Relaxed surfaces of Zn3Co (P63/mmc)

Miller indices refer to the conventional cell with roughly a = 5.2 Å, c = 4.2 Å. A slab's termination, or an adsorbate's site, needn't be the most stable one. Unless it was free, the lattice is the bulk crystal's, which may come from another functional.

A (0001) slab (8 Co and 24 Zn atoms), relaxed in r2SCAN:
32
Lattice="5.2744 0 0 -2.6372 4.5678 0 0 0 28.9442" pbc="T T F"
Zn 0 1.499 6.892
Zn -1.339 3.818 6.892
Zn 1.339 3.818 6.892
Co 2.637 1.523 7.18
Co 0 3.045 8.971
Zn 1.335 0.771 9.187
Zn 3.94 0.771 9.187
Zn 2.637 3.027 9.187
Zn 0 1.56 11.257
Zn -1.286 3.788 11.257
Zn 1.286 3.788 11.257
Co 2.637 1.523 11.384
Co 0 3.045 13.327
Zn 1.344 0.776 13.426
Zn 3.93 0.776 13.426
Zn 2.637 3.016 13.426
Zn 0 1.552 15.518
Zn -1.293 3.792 15.518
Zn 1.293 3.792 15.518
Co 2.637 1.523 15.617
Co 0 3.045 17.561
Zn 1.351 0.78 17.688
Zn 3.923 0.78 17.688
Zn 2.637 3.008 17.688
Zn 0 1.541 19.757
Zn -1.303 3.797 19.757
Zn 1.303 3.797 19.757
Co 2.637 1.523 19.974
Co 0 3.045 21.764
Zn 1.298 0.749 22.053
Zn 3.976 0.749 22.053
Zn 2.637 3.069 22.053

A (10-10) slab (12 Co and 36 Zn atoms), relaxed in r2SCAN:
48
Lattice="5.2744 0 0 0 8.5031 0 0 0 26.1696" pbc="T T F"
Zn 1.27 0.978 7.091
Zn 4.004 0.978 7.091
Zn 1.27 5.229 7.091
Zn 4.004 5.229 7.091
Zn 2.637 3.126 7.561
Zn 2.637 7.378 7.561
Co 0 3.097 7.843
Co 0 7.348 7.843
Zn 0 1.042 9.322
Co 2.637 1.133 9.317
Zn 0 5.294 9.322
Co 2.637 5.385 9.317
Zn 1.367 3.203 9.991
Zn 3.908 3.203 9.991
Zn 1.367 7.455 9.991
Zn 3.908 7.455 9.991
Zn 1.35 1.026 11.607
Zn 3.924 1.026 11.607
Zn 1.35 5.277 11.607
Zn 3.924 5.277 11.607
Co 2.637 3.095 12.296
Zn 0 3.192 12.332
Co 2.637 7.346 12.296
Zn 0 7.444 12.332
Zn 2.637 1.059 13.837
Zn 2.637 5.311 13.837
Co 0 1.157 13.873
Co 0 5.408 13.873
Zn 1.287 3.226 14.563
Zn 3.987 3.226 14.563
Zn 1.287 7.477 14.563
Zn 3.987 7.477 14.563
Zn 1.27 1.048 16.178
Zn 4.004 1.048 16.178
Zn 1.27 5.3 16.178
Zn 4.004 5.3 16.178
Zn 2.637 3.209 16.848
Zn 2.637 7.461 16.848
Co 0 3.118 16.853
Co 0 7.37 16.853
Co 2.637 1.155 18.327
Co 2.637 5.406 18.327
Zn 0 1.125 18.608
Zn 0 5.377 18.608
Zn 1.367 3.274 19.079
Zn 3.908 3.274 19.079
Zn 1.367 7.525 19.079
Zn 3.908 7.525 19.079

A (11-20) slab (16 Co and 48 Zn atoms), relaxed in r2SCAN:
64
Lattice="8.5031 0 0 0 9.1355 0 0 0 24.5149" pbc="T T F"
Zn 1.065 0.685 7.147
Zn 5.316 0.685 7.147
Zn 3.187 8.45 7.147
Zn 7.438 8.45 7.147
Zn 1.089 2.908 8.282
Zn 5.34 2.908 8.282
Zn 3.163 6.227 8.282
Zn 7.414 6.227 8.282
Co 3.191 1.428 8.463
Co 7.443 1.428 8.463
Co 1.06 7.708 8.463
Co 5.312 7.708 8.463
Zn 3.215 3.796 9.42
Zn 7.466 3.796 9.42
Zn 1.037 5.34 9.42
Zn 5.288 5.34 9.42
Zn 1.072 0.767 9.744
Zn 5.324 0.767 9.744
Zn 3.179 8.368 9.744
Zn 7.431 8.368 9.744
Co 1.163 3.059 10.88
Co 5.415 3.059 10.88
Co 3.088 6.076 10.88
Co 7.34 6.076 10.88
Zn 3.235 1.598 11.016
Zn 7.486 1.598 11.016
Zn 1.017 7.538 11.016
Zn 5.268 7.538 11.016
Zn 3.205 3.833 12.121
Zn 7.457 3.833 12.121
Zn 1.046 5.302 12.121
Zn 5.298 5.302 12.121
Zn 1.046 0.734 12.394
Zn 5.298 0.734 12.394
Zn 3.205 8.401 12.394
Zn 7.457 8.401 12.394
Zn 1.017 2.97 13.499
Zn 5.268 2.97 13.499
Zn 3.235 6.166 13.499
Zn 7.486 6.166 13.499
Co 3.088 1.509 13.635
Co 7.34 1.509 13.635
Co 1.163 7.627 13.635
Co 5.415 7.627 13.635
Zn 3.179 3.8 14.771
Zn 7.431 3.8 14.771
Zn 1.072 5.335 14.771
Zn 5.324 5.335 14.771
Zn 1.037 0.772 15.095
Zn 5.288 0.772 15.095
Zn 3.215 8.363 15.095
Zn 7.466 8.363 15.095
Co 1.06 3.14 16.052
Co 5.312 3.14 16.052
Co 3.191 5.996 16.052
Co 7.443 5.996 16.052
Zn 3.163 1.66 16.233
Zn 7.414 1.66 16.233
Zn 1.089 7.476 16.233
Zn 5.34 7.476 16.233
Zn 3.187 3.883 17.368
Zn 7.438 3.883 17.368
Zn 1.065 5.253 17.368
Zn 5.316 5.253 17.368

A (21-30) slab (24 Co and 72 Zn atoms), relaxed in r2SCAN:
96
Lattice="8.5031 0 0 0 13.9547 0 0 0 25.4827" pbc="T T F"
Zn 1.023 0.037 7.226
Zn 5.275 0.037 7.226
Zn 3.157 12.647 7.45
Zn 7.408 12.647 7.45
Zn 1.049 2.422 7.964
Zn 5.3 2.422 7.964
Co 3.147 0.996 8.374
Co 7.398 0.996 8.374
Zn 1.028 4.936 8.785
Zn 5.279 4.936 8.785
Zn 3.176 3.516 8.859
Zn 7.427 3.516 8.859
Zn 3.145 10.641 8.93
Zn 7.396 10.641 8.93
Co 1.046 12.124 8.892
Co 5.297 12.124 8.892
Zn 1.027 7.317 9.53
Zn 5.279 7.317 9.53
Zn 1.046 0.562 9.759
Zn 5.298 0.562 9.759
Co 3.133 5.891 9.903
Co 7.385 5.891 9.903
Zn 3.165 13.002 10.014
Zn 7.416 13.002 10.014
Zn 1.013 9.94 10.209
Zn 5.265 9.94 10.209
Zn 3.174 8.421 10.439
Zn 7.426 8.421 10.439
Co 1.145 2.985 10.544
Co 5.396 2.985 10.544
Zn 3.213 1.588 10.847
Zn 7.464 1.588 10.847
Zn 1.073 5.443 11.321
Zn 5.324 5.443 11.321
Zn 1.011 12.418 11.426
Zn 5.262 12.418 11.426
Co 3.088 10.933 11.49
Co 7.34 10.933 11.49
Zn 3.216 3.969 11.571
Zn 7.468 3.969 11.571
Co 1.161 7.947 12.047
Co 5.412 7.947 12.047
Zn 1.031 1.027 12.384
Zn 5.282 1.027 12.384
Zn 3.232 6.544 12.366
Zn 7.484 6.544 12.366
Zn 3.195 13.529 12.624
Zn 7.447 13.529 12.624
Zn 1.056 10.393 12.859
Zn 5.308 10.393 12.859
Zn 1.019 3.423 13.117
Zn 5.271 3.423 13.117
Zn 3.221 8.941 13.098
Zn 7.473 8.941 13.098
Co 3.091 2.021 13.435
Co 7.343 2.021 13.435
Zn 1.035 5.999 13.912
Zn 5.287 5.999 13.912
Co 1.163 12.99 13.993
Co 5.415 12.99 13.993
Zn 3.241 11.505 14.057
Zn 7.492 11.505 14.057
Zn 3.179 4.525 14.162
Zn 7.43 4.525 14.162
Zn 1.039 8.38 14.636
Zn 5.29 8.38 14.636
Co 3.107 6.983 14.939
Co 7.359 6.983 14.939
Zn 1.078 1.546 15.044
Zn 5.329 1.546 15.044
Zn 3.238 0.028 15.274
Zn 7.49 0.028 15.274
Zn 1.087 10.921 15.468
Zn 5.339 10.921 15.468
Co 1.119 4.077 15.58
Co 5.37 4.077 15.58
Zn 3.205 9.406 15.724
Zn 7.457 9.406 15.724
Zn 3.224 2.65 15.953
Zn 7.476 2.65 15.953
Zn 1.076 6.452 16.623
Zn 5.327 6.452 16.623
Co 3.206 11.799 16.591
Co 7.457 11.799 16.591
Zn 1.107 13.281 16.552
Zn 5.358 13.281 16.552
Zn 3.224 5.032 16.697
Zn 7.475 5.032 16.697
Co 1.105 8.972 17.109
Co 5.356 8.972 17.109
Zn 3.203 7.545 17.519
Zn 7.454 7.545 17.519
Zn 1.095 11.275 18.033
Zn 5.346 11.275 18.033
Zn 3.228 9.931 18.257
Zn 7.48 9.931 18.257
